Relaxed structures from a DFT study of an O vacancy holding one H in amorphous In-Ga oxide (In:Ga = 1:2)

They can include metastable forms and reference structures, such as a clean host or a free molecule. Learned potentials proposed many of the starting structures, and made any amorphous part.

A periodic cell (Ga48HIn24O107, charge -1), relaxed in HSE06:
180
Lattice="13.1812 0 0 0 13.1812 0 0 0 13.1812" pbc="T T T"
O 5.939 10.765 0.056
Ga 8.223 0.621 0.245
In 1.313 8.698 0.166
O 8.086 8.696 0.221
In 3.767 10.842 0.212
O 1.62 1.891 0.484
O 2.864 4.509 0.458
O 7.912 5.38 0.622
Ga 4.849 0.571 1.03
In 7.09 3.492 1.023
In 11.919 6.593 0.995
O 5.278 7.348 0.963
Ga 9.713 8.864 1.018
O 8.547 12.195 1.049
O 8.723 2.175 1.067
O 3.29 12.723 1.051
O 1.681 10.547 1.386
Ga 10.59 12.101 1.41
Ga 6.931 11.379 1.528
In 7.277 7.181 1.57
Ga 0.783 12.135 1.639
O 4.511 2.256 1.704
In 10.903 1.612 1.75
O 9.36 7.4 2.103
O 2.153 8.056 2.073
O 12.323 11.42 2.079
O 12.736 2.816 2.213
Ga 2.352 4.877 2.179
O 10.116 10.214 2.216
Ga 1.257 2.059 2.269
O 0.607 5.593 2.345
O 12.469 8.11 2.295
O 4.186 10.069 2.27
O 5.711 12.591 2.322
O 11.073 5.27 2.481
O 7.325 10.06 2.656
In 4.297 7.785 2.777
O 1.111 0.32 2.885
O 6.565 3.49 3.018
Ga 12.039 9.837 3.002
Ga 12.549 4.394 3.13
Ga 2.348 9.933 3.103
O 2.324 3.268 3.159
Ga 0.824 7.522 3.249
O 3.466 5.846 3.25
O 6.251 7.404 3.407
Ga 4.63 11.482 3.395
H 10.396 12.537 3.429
Ga 9.9 6.271 3.485
In 4.654 2.724 3.671
Ga 8.766 10.223 3.732
O 10.485 2.007 3.86
O 0.638 9.534 3.891
O 2.859 11.641 3.991
O 8.284 5.709 4.131
O 7.968 1.119 4.324
Ga 9.651 0.334 4.41
In 8.032 3.37 4.401
O 3.351 8.864 4.36
O 11.209 9.978 4.635
Ga 1.697 12.953 4.586
Ga 7.465 7.272 4.729
O 8.76 8.608 4.682
O 10.884 6.951 4.848
O 5.759 11.49 4.824
O 5.091 0.98 4.864
O 1.106 6.695 4.852
O 8.587 11.666 4.873
O 12.399 4.326 4.961
Ga 6.732 13.129 4.962
In 2.878 5.452 5.235
O 4.433 3.994 5.252
Ga 11.253 2.856 5.427
O 0.293 12.17 5.426
O 9.622 3.794 5.582
O 2.396 1.099 5.663
O 12.711 1.664 5.663
Ga 10.461 8.593 5.693
In 12.524 6.27 5.902
In 13.066 10.136 5.875
Ga 3.152 8.717 6.142
O 10.307 0.194 6.203
O 7.186 3.402 6.351
O 3.756 6.964 6.394
Ga 12.176 13.093 6.383
Ga 4.04 0.802 6.462
O 6.878 7.546 6.493
O 12.168 8.372 6.552
Ga 5.431 3.648 6.75
O 1.887 4.36 6.697
In 1.051 2.43 6.837
O 1.689 9.562 6.829
In 5.604 11.103 6.834
O 7.091 12.787 6.808
In 9.169 11.649 6.925
O 9.494 9.546 7.035
O 4.537 9.371 7.227
O 11.77 11.316 7.212
Ga 8.904 3.414 7.277
Ga 5.351 6.832 7.327
O 10.851 2.885 7.448
O 4.965 2.035 7.475
O 4.233 12.47 7.489
Ga 8.007 8.68 7.631
O 5.164 5.06 7.87
O 0.018 6.359 7.856
O 10.467 7.041 7.935
O 7.219 10.37 8.048
O 12.283 0.654 8.093
O 8.697 1.733 8.101
In 6.726 1.114 8.28
Ga 1.232 5.08 8.298
Ga 10.404 1.023 8.4
Ga 12.089 7.807 8.427
O 2.023 1.536 8.469
O 0.216 3.544 8.56
O 8.554 4.624 8.668
Ga 1.466 9.892 8.67
O 12.871 9.513 8.928
O 1.763 11.7 8.949
O 9.881 12.368 8.922
Ga 11.645 3.489 8.978
O 8.066 7.577 9.022
Ga 11.655 10.991 9.025
O 5.263 7.413 9.091
Ga 4.337 8.999 9.101
Ga 9.551 6.168 9.22
In 0.615 0.193 9.383
O 2.322 5.606 9.604
O 2.639 8.908 9.573
Ga 6.79 11.182 9.698
In 3.664 12.156 9.663
O 6.582 2.563 9.833
O 10.986 4.943 9.815
O 5.049 10.567 9.793
In 4.393 5.251 9.873
O 6.643 12.96 9.872
O 4.2 0.925 9.964
O 10.972 2.024 9.986
Ga 2.825 2.116 10.046
Ga 7.599 4.006 10.154
O 11.95 7.535 10.34
Ga 7.002 7.045 10.391
O 10.65 10.12 10.37
O 12.408 12.155 10.379
O 6.376 5.332 10.522
O 3.425 3.584 10.971
O 8.783 6.386 11.004
O 7.906 10.658 11.047
O 1.406 1.256 11.077
In 9.65 11.879 11.056
In 5.749 1.39 11.301
In 12.203 5.748 11.255
Ga 11.634 8.958 11.433
O 0.379 4.233 11.528
O 6.102 8.249 11.506
Ga 10.029 2.209 11.558
O 8.798 3.619 11.577
O 3.874 6.31 11.634
O 3.062 11.965 11.696
O 9.076 0.616 11.76
In 2.075 5.37 11.807
O 13.168 9.805 12.122
Ga 12.666 11.583 12.122
Ga 7.026 9.643 12.296
In 0.124 2.394 12.378
Ga 9.139 5.3 12.433
O 3.959 1.378 12.545
Ga 4.577 7.686 12.509
Ga 2.382 0.286 12.627
O 5.793 3.328 12.651
O 0.499 6.791 12.748
O 3.273 8.962 12.678
O 11.349 2.284 12.825
O 10.918 5.398 12.826
O 10.909 11.606 12.761
O 10.996 8.292 13.043
O 6.415 0.555 13.105
Ga 4.016 3.149 13.128
O 0.557 12.727 13.078

A periodic cell (Ga48HIn24O107, charge +1), relaxed in r2SCAN:
180
Lattice="13.1812 0 0 0 13.1812 0 0 0 13.1812" pbc="T T T"
O 5.936 10.817 0.083
In 1.311 8.717 0.198
O 8.097 8.674 0.218
In 3.761 10.873 0.249
Ga 8.256 0.622 0.27
O 2.88 4.518 0.445
O 1.572 1.91 0.529
O 7.895 5.353 0.699
H 11.069 0.368 0.796
Ga 4.858 0.618 1.046
In 6.999 3.464 1.026
In 11.974 6.588 0.977
O 5.27 7.371 0.996
Ga 9.729 8.843 1.01
O 8.57 12.175 1.046
O 3.293 12.774 1.104
O 8.717 2.164 1.183
O 1.702 10.564 1.414
Ga 10.575 12.012 1.492
O 4.643 2.364 1.636
In 7.27 7.183 1.574
Ga 6.931 11.398 1.561
Ga 0.765 12.131 1.666
In 10.75 1.925 1.916
O 9.352 7.39 2.131
O 2.204 8.06 2.1
O 12.324 11.371 2.075
Ga 2.403 4.864 2.173
Ga 1.228 2.04 2.317
O 12.527 8.111 2.293
O 4.205 10.094 2.302
O 10.102 10.169 2.256
O 12.674 2.777 2.407
O 0.661 5.589 2.356
O 5.734 12.64 2.358
O 11.118 5.268 2.46
O 7.271 10.006 2.641
In 4.346 7.773 2.838
O 1.083 0.305 2.929
O 10.465 0.092 2.988
O 6.577 3.577 3.043
Ga 12.086 9.813 3.038
Ga 2.38 9.933 3.13
O 2.343 3.247 3.171
Ga 12.596 4.456 3.173
O 3.527 5.803 3.261
Ga 0.872 7.531 3.267
Ga 4.624 11.523 3.407
Ga 9.979 6.294 3.48
O 6.314 7.248 3.465
In 4.637 2.815 3.629
Ga 8.739 10.1 3.685
O 0.672 9.543 3.933
O 10.156 2.808 4.063
O 2.863 11.644 4.05
O 7.916 1.124 4.344
In 8.151 3.371 4.294
O 8.511 5.59 4.361
O 3.396 8.866 4.398
Ga 9.45 0.103 4.452
Ga 1.688 12.945 4.624
O 8.787 8.533 4.69
O 11.251 9.999 4.666
O 4.991 1.026 4.821
O 11 7.004 4.803
Ga 7.53 7.152 4.792
O 5.773 11.524 4.831
O 8.702 11.58 4.789
O 1.186 6.735 4.881
Ga 6.588 0.047 4.958
O 12.473 4.415 5.012
O 4.524 4.037 5.271
In 2.931 5.463 5.259
Ga 11.347 2.99 5.462
O 0.276 12.225 5.517
O 2.368 1.13 5.686
O 12.63 1.696 5.678
Ga 10.486 8.603 5.695
In 12.605 6.358 5.94
In 13.074 10.175 5.92
O 10.239 0.161 6.141
Ga 3.152 8.712 6.177
O 7.403 3.531 6.278
Ga 12.086 13.118 6.409
Ga 4.026 0.858 6.474
O 3.773 6.963 6.45
O 6.929 7.515 6.533
O 12.162 8.407 6.614
Ga 5.567 3.694 6.723
O 1.922 4.375 6.719
In 1.066 2.46 6.791
In 5.591 11.104 6.847
O 7.117 12.795 6.768
O 1.696 9.577 6.865
In 9.13 11.611 6.947
O 9.506 9.541 7.035
O 10.555 3.516 7.102
O 4.55 9.364 7.258
O 11.728 11.363 7.283
O 5.102 2.061 7.397
Ga 5.383 6.845 7.357
Ga 8.737 3.44 7.544
O 4.255 12.53 7.504
Ga 8.04 8.666 7.663
O 5.284 5.057 7.891
O 13.179 6.391 7.924
O 10.39 7.08 7.968
O 7.254 10.394 8.044
O 12.117 0.77 8.112
O 8.748 1.69 8.122
In 6.723 1.04 8.318
Ga 1.178 5.062 8.298
O 0.031 3.57 8.369
O 1.955 1.604 8.501
Ga 12.034 7.823 8.473
Ga 10.31 0.849 8.666
Ga 1.451 9.915 8.705
Ga 11.471 3.587 8.797
O 8.408 4.677 8.837
O 12.861 9.519 8.977
O 1.7 11.747 8.956
O 9.768 12.288 9.016
O 5.225 7.401 9.128
O 8.024 7.624 9.103
Ga 4.319 9.002 9.139
Ga 11.636 10.959 9.083
Ga 9.482 6.234 9.297
In 0.533 0.244 9.383
O 2.28 5.545 9.607
O 2.622 8.946 9.63
Ga 6.794 11.149 9.721
In 3.623 12.169 9.682
O 6.617 2.537 9.827
O 10.887 4.96 9.801
O 5.039 10.589 9.782
O 4.198 0.957 9.92
O 10.849 2.162 9.926
In 4.354 5.308 9.862
O 6.664 12.936 9.929
Ga 2.805 2.129 10.085
Ga 7.471 4.03 10.348
O 11.904 7.518 10.363
O 10.626 10.078 10.396
O 12.318 12.212 10.421
Ga 6.96 7.074 10.471
O 6.287 5.381 10.651
O 3.424 3.595 11.022
O 1.381 1.263 11.101
O 8.733 6.422 11.092
O 7.888 10.617 11.079
In 12.167 5.705 11.229
In 9.623 11.806 11.18
In 5.755 1.346 11.298
O 0.37 4.208 11.47
O 6.041 8.292 11.541
Ga 11.645 8.95 11.464
Ga 10.011 2.288 11.595
O 3.814 6.36 11.632
O 8.732 3.636 11.698
O 3.053 11.994 11.724
O 9.132 0.639 11.792
In 2.029 5.403 11.833
O 0.011 9.811 12.104
Ga 12.643 11.577 12.161
In 0.083 2.397 12.398
Ga 6.994 9.648 12.353
O 3.952 1.383 12.546
O 5.839 3.329 12.533
Ga 9.122 5.332 12.514
Ga 4.535 7.705 12.547
Ga 2.361 0.304 12.667
O 0.502 6.791 12.748
O 3.26 9.002 12.693
O 10.912 5.393 12.838
O 10.889 11.427 12.827
O 11.3 2.459 12.883
Ga 4.035 3.204 12.987
O 6.448 0.597 13.14
O 11.028 8.266 13.071
O 0.537 12.735 13.102

A periodic cell (Ga48HIn24O107, charge +1), relaxed in HSE06:
180
Lattice="13.1812 0 0 0 13.1812 0 0 0 13.1812" pbc="T T T"
O 5.941 10.81 0.08
In 1.333 8.726 0.187
O 8.085 8.678 0.235
Ga 8.254 0.622 0.251
In 3.771 10.881 0.251
O 2.882 4.519 0.446
O 1.543 1.9 0.535
O 7.898 5.356 0.686
H 11.093 0.381 0.801
Ga 4.858 0.625 1.047
In 7.028 3.47 1.025
In 11.995 6.601 0.971
O 5.261 7.366 0.993
Ga 9.718 8.831 1.026
O 8.565 12.183 1.035
O 3.303 12.775 1.092
O 8.726 2.162 1.161
O 1.702 10.565 1.42
Ga 10.563 12 1.496
In 7.258 7.172 1.565
Ga 6.929 11.408 1.553
O 4.629 2.358 1.652
Ga 0.756 12.125 1.67
In 10.75 1.904 1.908
O 9.321 7.394 2.145
O 2.2 8.066 2.093
O 12.315 11.365 2.076
Ga 2.396 4.852 2.175
Ga 1.209 2.034 2.321
O 12.511 8.096 2.324
O 4.204 10.099 2.301
O 10.091 10.167 2.256
O 5.727 12.639 2.348
O 12.652 2.773 2.417
O 0.66 5.579 2.35
O 11.125 5.305 2.456
O 7.262 10.042 2.655
In 4.338 7.765 2.832
O 1.084 0.298 2.934
O 10.44 0.083 2.981
O 6.6 3.546 3.035
Ga 12.095 9.809 3.042
Ga 2.385 9.937 3.126
O 2.331 3.238 3.16
Ga 12.584 4.461 3.162
O 3.507 5.806 3.264
Ga 0.879 7.534 3.261
O 6.31 7.255 3.449
Ga 4.631 11.521 3.406
Ga 9.975 6.304 3.483
In 4.657 2.811 3.63
Ga 8.73 10.103 3.689
O 0.677 9.546 3.93
O 2.87 11.647 4.047
O 10.153 2.812 4.073
In 8.158 3.375 4.301
O 8.497 5.594 4.344
O 7.923 1.12 4.369
O 3.394 8.858 4.384
Ga 9.45 0.093 4.46
Ga 1.691 12.938 4.631
O 8.78 8.537 4.688
O 11.261 9.986 4.666
O 5.002 1.042 4.832
O 10.964 6.989 4.84
Ga 7.524 7.159 4.779
O 5.765 11.545 4.842
O 8.716 11.572 4.804
O 1.179 6.727 4.868
Ga 6.591 0.056 4.982
O 12.455 4.431 4.998
O 4.525 4.032 5.262
In 2.931 5.464 5.259
Ga 11.354 2.998 5.461
O 0.275 12.223 5.522
O 2.37 1.111 5.711
O 12.633 1.709 5.71
Ga 10.481 8.607 5.702
In 12.606 6.373 5.923
In 13.07 10.172 5.917
O 10.252 0.14 6.143
Ga 3.154 8.719 6.164
O 7.407 3.547 6.273
O 3.774 6.969 6.435
Ga 12.094 13.113 6.423
Ga 4.039 0.857 6.479
O 6.917 7.514 6.52
O 12.16 8.409 6.613
Ga 5.568 3.693 6.717
O 1.92 4.372 6.709
In 1.076 2.459 6.805
In 5.591 11.11 6.848
O 7.123 12.787 6.781
O 1.695 9.583 6.851
In 9.14 11.606 6.949
O 9.483 9.541 7.028
O 10.551 3.51 7.101
O 4.543 9.379 7.242
Ga 5.378 6.837 7.348
O 11.737 11.355 7.293
O 5.13 2.055 7.394
Ga 8.736 3.431 7.539
O 4.272 12.535 7.51
Ga 8.021 8.664 7.659
O 5.262 5.054 7.88
O -0.001 6.39 7.898
O 10.395 7.102 8.002
O 7.234 10.384 8.048
O 12.122 0.748 8.129
O 8.746 1.681 8.103
In 6.732 1.031 8.329
Ga 1.176 5.066 8.285
O 0.025 3.581 8.359
O 1.938 1.619 8.523
Ga 12.048 7.817 8.477
Ga 10.309 0.845 8.66
Ga 1.459 9.922 8.691
Ga 11.468 3.592 8.788
O 8.415 4.66 8.838
O 12.875 9.513 8.971
O 1.72 11.751 8.963
O 9.763 12.29 9.017
O 5.215 7.403 9.112
O 8.005 7.602 9.083
Ga 4.319 9.007 9.117
Ga 11.659 10.95 9.091
Ga 9.476 6.226 9.292
In 0.546 0.236 9.388
O 2.273 5.526 9.604
O 2.627 8.948 9.605
Ga 6.787 11.146 9.721
In 3.633 12.17 9.694
O 10.898 4.967 9.794
O 5.033 10.587 9.774
O 4.186 0.956 9.934
O 10.829 2.171 9.904
O 6.641 2.512 9.851
In 4.34 5.316 9.857
O 6.639 12.928 9.925
Ga 2.799 2.13 10.105
Ga 7.471 4.025 10.347
O 11.95 7.518 10.377
O 10.649 10.083 10.41
O 12.344 12.199 10.418
Ga 6.953 7.062 10.459
O 6.276 5.37 10.624
O 3.43 3.599 11.021
O 1.371 1.265 11.108
O 8.721 6.413 11.08
O 7.886 10.621 11.078
In 12.16 5.702 11.227
In 9.626 11.798 11.174
In 5.739 1.348 11.303
O 0.371 4.231 11.498
O 6.053 8.278 11.543
Ga 11.655 8.941 11.476
Ga 10.014 2.283 11.584
O 3.803 6.372 11.623
O 8.743 3.641 11.688
O 3.07 12.003 11.73
O 9.141 0.632 11.784
In 2.032 5.409 11.839
O 0.004 9.812 12.129
Ga 12.642 11.578 12.164
Ga 6.998 9.642 12.35
In 0.089 2.411 12.393
Ga 9.128 5.333 12.503
Ga 4.537 7.706 12.542
O 3.944 1.399 12.553
O 5.845 3.328 12.563
Ga 2.36 0.302 12.674
O 3.274 9.013 12.698
O 10.913 5.423 12.834
O 0.519 6.809 12.765
O 10.888 11.459 12.823
O 11.312 2.458 12.853
Ga 4.043 3.212 12.999
O 6.443 0.602 13.132
O 11.023 8.274 13.085
O 0.548 12.716 13.106

A periodic cell (Ga48HIn24O107, charge +1), relaxed in r2SCAN:
180
Lattice="13.1812 0 0 0 13.1812 0 0 0 13.1812" pbc="T T T"
O 5.947 10.709 0.131
Ga 8.147 0.606 0.215
In 1.306 8.638 0.164
O 8.113 8.704 0.233
In 3.784 10.781 0.202
O 1.611 1.913 0.479
O 2.837 4.501 0.481
O 7.97 5.382 0.648
O 8.502 12.139 0.942
Ga 4.775 0.531 1.049
In 7.094 3.505 0.995
In 11.913 6.532 0.974
O 5.309 7.32 0.981
Ga 9.763 8.856 0.968
O 8.709 2.112 1.111
O 3.137 12.659 1.086
Ga 10.434 12.09 1.29
O 1.645 10.444 1.395
In 7.312 7.196 1.589
Ga 6.945 11.312 1.606
Ga 1.182 12.208 1.622
O 4.372 2.194 1.728
In 10.84 1.552 1.764
O 10.353 10.268 2.046
O 2.166 7.993 2.1
O 12.666 2.776 2.203
Ga 2.338 4.908 2.186
O 9.403 7.469 2.155
O 12.526 8.104 2.202
Ga 1.239 2.109 2.26
O 0.562 5.577 2.333
O 4.18 10.041 2.279
O 5.657 12.546 2.309
O 11.024 5.227 2.473
O 12.609 11.572 2.463
O 7.598 10.089 2.726
In 4.305 7.749 2.787
O 1.173 0.395 2.911
O 6.43 3.56 2.959
Ga 12.105 9.768 2.988
Ga 12.513 4.366 3.123
Ga 2.326 9.848 3.114
O 2.261 3.317 3.207
Ga 0.81 7.448 3.248
O 3.486 5.816 3.27
H 12.566 12.073 3.299
O 6.27 7.464 3.421
Ga 4.582 11.454 3.416
Ga 9.901 6.268 3.491
In 4.515 2.783 3.661
Ga 9.097 10.2 3.767
O 10.627 1.651 3.891
O 0.614 9.437 3.942
O 2.794 11.611 3.972
O 8.268 5.746 4.162
O 7.82 1.22 4.333
In 7.832 3.564 4.404
O 3.367 8.856 4.385
O 11.056 9.896 4.515
Ga 9.459 0.458 4.637
Ga 1.677 12.96 4.601
O 9.005 11.817 4.72
O 10.909 6.915 4.848
Ga 7.45 7.332 4.764
O 8.764 8.627 4.786
O 5.785 11.527 4.796
O 4.912 1.016 4.881
O 1.092 6.642 4.858
Ga 6.531 0.098 4.957
O 12.364 4.272 4.952
O 0.145 12.155 5.224
O 4.43 4.018 5.287
In 2.867 5.457 5.266
Ga 11.259 2.791 5.43
O 9.568 3.589 5.459
O 12.721 1.633 5.645
O 2.306 1.053 5.747
Ga 10.457 8.516 5.766
In 12.524 6.204 5.929
In 13.095 10.134 5.896
Ga 3.172 8.72 6.172
O 10.277 0.282 6.351
O 7.158 3.48 6.385
O 3.75 6.965 6.439
Ga 12.174 13.099 6.383
O 6.875 7.563 6.532
O 12.194 8.38 6.521
Ga 3.938 0.824 6.565
O 1.858 4.36 6.717
O 7.129 12.805 6.725
Ga 5.394 3.66 6.8
O 1.72 9.604 6.839
In 5.616 11.099 6.816
In 0.998 2.439 6.877
In 9.145 11.663 6.953
O 9.538 9.587 7.079
Ga 8.907 3.418 7.245
O 11.811 11.343 7.187
O 4.56 9.372 7.259
O 10.856 2.958 7.417
Ga 5.351 6.834 7.367
O 4.959 2.032 7.501
O 4.266 12.47 7.521
Ga 8.025 8.705 7.638
O 10.474 7.052 7.846
O 5.149 5.065 7.919
O 0.03 6.362 7.877
O 7.258 10.421 8.031
O 12.313 0.702 8.08
O 8.695 1.763 8.123
In 6.728 1.112 8.284
Ga 1.244 5.078 8.332
Ga 10.405 1.027 8.382
Ga 12.101 7.819 8.407
O 2.075 1.533 8.452
O 0.221 3.535 8.608
O 8.562 4.649 8.631
Ga 1.483 9.893 8.691
O 12.874 9.528 8.902
O 1.784 11.703 8.939
O 9.915 12.367 8.928
Ga 11.637 3.505 8.983
O 8.11 7.615 9.041
Ga 11.653 11.001 9.017
O 5.297 7.413 9.133
Ga 4.349 8.984 9.144
Ga 9.562 6.199 9.185
In 0.63 0.191 9.373
O 2.344 5.582 9.635
O 2.639 8.884 9.592
Ga 6.798 11.178 9.711
In 3.693 12.14 9.674
O 6.556 2.589 9.817
O 10.971 4.971 9.787
O 5.072 10.543 9.842
In 4.427 5.221 9.928
O 6.651 12.96 9.87
O 4.197 0.924 9.985
O 10.971 2.031 9.984
Ga 2.825 2.126 10.044
Ga 7.624 4.006 10.121
O 11.929 7.535 10.295
Ga 7.031 7.052 10.402
O 10.647 10.117 10.356
O 12.424 12.154 10.376
O 6.42 5.329 10.561
O 3.419 3.548 11.042
O 8.82 6.395 10.999
In 9.65 11.876 11.048
O 1.4 1.247 11.075
O 7.913 10.65 11.056
In 12.21 5.753 11.227
In 5.742 1.414 11.313
Ga 11.637 8.95 11.404
O 0.356 4.198 11.501
O 6.119 8.239 11.529
Ga 10.008 2.184 11.552
O 8.784 3.597 11.587
O 9.031 0.606 11.748
O 3.894 6.263 11.675
O 3.064 11.922 11.706
In 2.066 5.346 11.82
O 13.171 9.783 12.117
Ga 12.72 11.571 12.111
Ga 7.036 9.639 12.307
In 0.081 2.385 12.387
Ga 9.158 5.292 12.416
Ga 2.349 0.275 12.549
Ga 4.605 7.647 12.525
O 3.939 1.302 12.581
O 5.745 3.292 12.668
O 0.496 6.748 12.723
O 3.277 8.906 12.679
O 10.954 11.611 12.744
O 10.945 5.296 12.811
O 11.308 2.118 12.864
O 10.999 8.211 12.984
O 6.353 0.529 13.12
Ga 3.953 3.104 13.145
O 0.57 12.711 13.111

A periodic cell (Ga48HIn24O107, charge +1), relaxed in HSE06:
180
Lattice="13.1812 0 0 0 13.1812 0 0 0 13.1812" pbc="T T T"
O 5.953 10.699 0.129
Ga 8.136 0.606 0.198
In 1.329 8.645 0.152
O 8.108 8.709 0.242
In 3.796 10.788 0.207
O 1.578 1.896 0.491
O 2.843 4.496 0.483
O 7.97 5.382 0.642
O 8.494 12.148 0.935
Ga 4.775 0.533 1.048
In 7.112 3.509 1.007
In 11.936 6.548 0.96
O 5.301 7.319 0.979
Ga 9.757 8.852 0.979
O 8.702 2.105 1.097
O 3.146 12.661 1.082
Ga 10.419 12.083 1.27
O 1.656 10.445 1.398
In 7.302 7.192 1.574
Ga 6.945 11.314 1.6
Ga 1.186 12.204 1.624
O 4.393 2.192 1.74
In 10.839 1.533 1.767
O 10.357 10.274 2.035
O 2.164 7.999 2.093
O 12.65 2.771 2.22
Ga 2.337 4.897 2.19
O 9.373 7.48 2.165
O 12.512 8.095 2.227
Ga 1.221 2.101 2.271
O 0.569 5.569 2.329
O 4.184 10.042 2.28
O 5.653 12.537 2.298
O 11.039 5.271 2.463
O 12.619 11.567 2.469
O 7.607 10.118 2.734
In 4.305 7.745 2.785
O 1.182 0.385 2.919
O 6.448 3.552 2.965
Ga 12.108 9.769 2.989
Ga 12.503 4.375 3.112
Ga 2.329 9.848 3.111
O 2.267 3.303 3.191
Ga 0.816 7.449 3.238
O 3.471 5.823 3.274
H 12.575 12.07 3.299
O 6.273 7.456 3.404
Ga 4.585 11.453 3.414
Ga 9.903 6.289 3.488
In 4.534 2.777 3.665
Ga 9.097 10.208 3.778
O 10.64 1.631 3.894
O 0.615 9.44 3.943
O 2.8 11.61 3.971
O 8.278 5.75 4.164
O 7.825 1.218 4.357
In 7.832 3.589 4.415
O 3.364 8.849 4.374
O 11.046 9.89 4.504
Ga 1.682 12.952 4.611
Ga 9.462 0.463 4.654
O 9.02 11.82 4.735
O 1.088 6.633 4.843
Ga 7.449 7.336 4.752
O 8.759 8.629 4.784
O 5.774 11.539 4.804
O 4.926 1.021 4.882
O 12.34 4.284 4.937
O 10.884 6.909 4.875
Ga 6.541 0.096 4.973
O 0.153 12.157 5.245
O 4.416 4.003 5.285
In 2.869 5.46 5.269
Ga 11.265 2.79 5.43
O 9.561 3.555 5.458
O 12.73 1.643 5.68
O 2.318 1.036 5.767
Ga 10.45 8.526 5.767
In 12.525 6.219 5.906
In 13.096 10.134 5.897
Ga 3.171 8.727 6.16
O 10.289 0.272 6.36
O 7.155 3.538 6.379
O 3.749 6.973 6.422
Ga 12.182 13.1 6.4
O 6.865 7.56 6.519
O 12.185 8.39 6.517
Ga 3.961 0.819 6.558
O 1.858 4.364 6.713
O 7.136 12.789 6.734
Ga 5.392 3.662 6.797
O 1.72 9.613 6.829
In 5.617 11.102 6.816
In 1.016 2.445 6.885
In 9.154 11.664 6.954
O 9.51 9.592 7.066
Ga 8.899 3.407 7.241
O 4.553 9.384 7.242
O 11.817 11.336 7.194
O 10.844 2.948 7.416
Ga 5.345 6.831 7.356
O 4.995 2.022 7.489
O 4.284 12.476 7.527
Ga 8.01 8.698 7.636
O 0.021 6.364 7.847
O 5.114 5.066 7.908
O 10.47 7.082 7.881
O 7.234 10.403 8.035
O 12.309 0.683 8.102
O 8.685 1.748 8.093
In 6.736 1.091 8.302
Ga 1.229 5.085 8.322
Ga 10.399 1.024 8.38
Ga 12.107 7.817 8.41
O 2.055 1.551 8.474
O 0.204 3.549 8.59
O 8.572 4.629 8.64
Ga 1.489 9.903 8.681
O 12.885 9.524 8.894
O 9.906 12.365 8.93
Ga 11.624 3.503 8.973
O 8.087 7.594 9.026
Ga 11.67 10.995 9.021
O 1.805 11.708 8.954
O 5.283 7.416 9.116
Ga 4.343 8.989 9.121
Ga 9.555 6.189 9.182
In 0.641 0.187 9.374
O 2.318 5.575 9.638
O 2.64 8.884 9.568
Ga 6.789 11.165 9.708
In 3.707 12.146 9.685
O 6.595 2.555 9.844
O 10.986 4.979 9.778
O 5.062 10.539 9.833
In 4.4 5.241 9.915
O 6.62 12.941 9.866
O 4.183 0.93 9.999
O 10.947 2.039 9.975
Ga 2.815 2.131 10.062
Ga 7.623 4.003 10.129
O 11.974 7.535 10.308
Ga 7.018 7.037 10.39
O 10.666 10.118 10.363
O 12.451 12.139 10.371
O 6.398 5.318 10.528
O 3.425 3.562 11.024
O 8.802 6.378 10.988
In 9.647 11.865 11.037
O 1.39 1.248 11.083
O 7.909 10.647 11.051
In 12.212 5.748 11.224
In 5.72 1.425 11.319
Ga 11.647 8.943 11.412
O 0.355 4.207 11.531
O 6.126 8.224 11.53
Ga 10.009 2.177 11.555
O 8.797 3.601 11.586
O 9.041 0.594 11.747
O 3.876 6.277 11.665
O 3.096 11.939 11.717
In 2.069 5.336 11.823
O 13.167 9.78 12.138
Ga 12.719 11.567 12.109
Ga 7.039 9.631 12.302
In 0.081 2.389 12.391
Ga 9.162 5.293 12.412
Ga 4.604 7.648 12.522
Ga 2.349 0.276 12.556
O 3.925 1.329 12.592
O 5.758 3.291 12.696
O 0.509 6.759 12.733
O 3.29 8.92 12.682
O 10.952 11.624 12.725
O 10.946 5.33 12.803
O 11.314 2.122 12.861
O 10.995 8.218 12.993
O 6.342 0.529 13.105
O 0.585 12.686 13.109
Ga 3.975 3.114 13.173
